Relaxed crystal structures

Hg3I2 (Fdd2), relaxed in r2SCAN+D4:
{"group": "Fdd2", "cell": {"a": 18.28, "b": 19.113, "c": 4.314}, "sites": [["Hg", "8a", 0, 0, 0], ["Hg", "16b", 0.1097, 0.2234, 0.3122], ["I", "16b", 0.0119, 0.3506, 0.0268]]}

Hg3Br2 (Fdd2), relaxed in r2SCAN+D4:
{"group": "Fdd2", "cell": {"a": 18.044, "b": 18.037, "c": 3.965}, "sites": [["Hg", "8a", 0, 0, 0], ["Hg", "16b", 0.1084, 0.2227, 0.3143], ["Br", "16b", 0.0104, 0.3473, 0.022]]}

Hg3Cl2 (Fdd2), relaxed in r2SCAN+D4:
{"group": "Fdd2", "cell": {"a": 17.165, "b": 17.882, "c": 3.78}, "sites": [["Hg", "8a", 0, 0, 0], ["Hg", "16b", 0.0268, 0.1427, 0.9344], ["Cl", "16b", 0.0945, 0.2589, 0.7365]]}

Cd3I2 (Fddd), relaxed in r2SCAN+D4:
{"group": "Fddd", "origin": 2, "cell": {"a": 4.274, "b": 18.598, "c": 18.74}, "sites": [["Cd", "8a", 0.125, 0.125, 0.125], ["Cd", "16f", 0.125, 0.2687, 0.125], ["I", "16g", 0.125, 0.125, 0.4762]]}

Cd3Br2 (Fddd), relaxed in r2SCAN+D4:
{"group": "Fddd", "origin": 2, "cell": {"a": 3.941, "b": 17.564, "c": 18.348}, "sites": [["Cd", "8a", 0.125, 0.125, 0.125], ["Cd", "16g", 0.125, 0.125, 0.2705], ["Br", "16f", 0.125, 0.4725, 0.125]]}

Cd3I2 (C2/m), relaxed in r2SCAN+D4:
{"group": "C2/m", "cell": {"a": 17.706, "b": 4.349, "c": 5.58, "beta": 127.73}, "sites": [["Cd", "2a", 0, 0, 0], ["Cd", "4i", 0.1064, 0, 0.8028], ["I", "4i", 0.3298, 0, 0.407]]}

Hg3F2 (Fdd2), relaxed in r2SCAN+D4:
{"group": "Fdd2", "cell": {"a": 17.57, "b": 13.238, "c": 3.488}, "sites": [["Hg", "8a", 0, 0, 0], ["Hg", "16b", 0.1023, 0.2425, 0.2813], ["F", "16b", 0.0033, 0.3363, -0.0115]]}
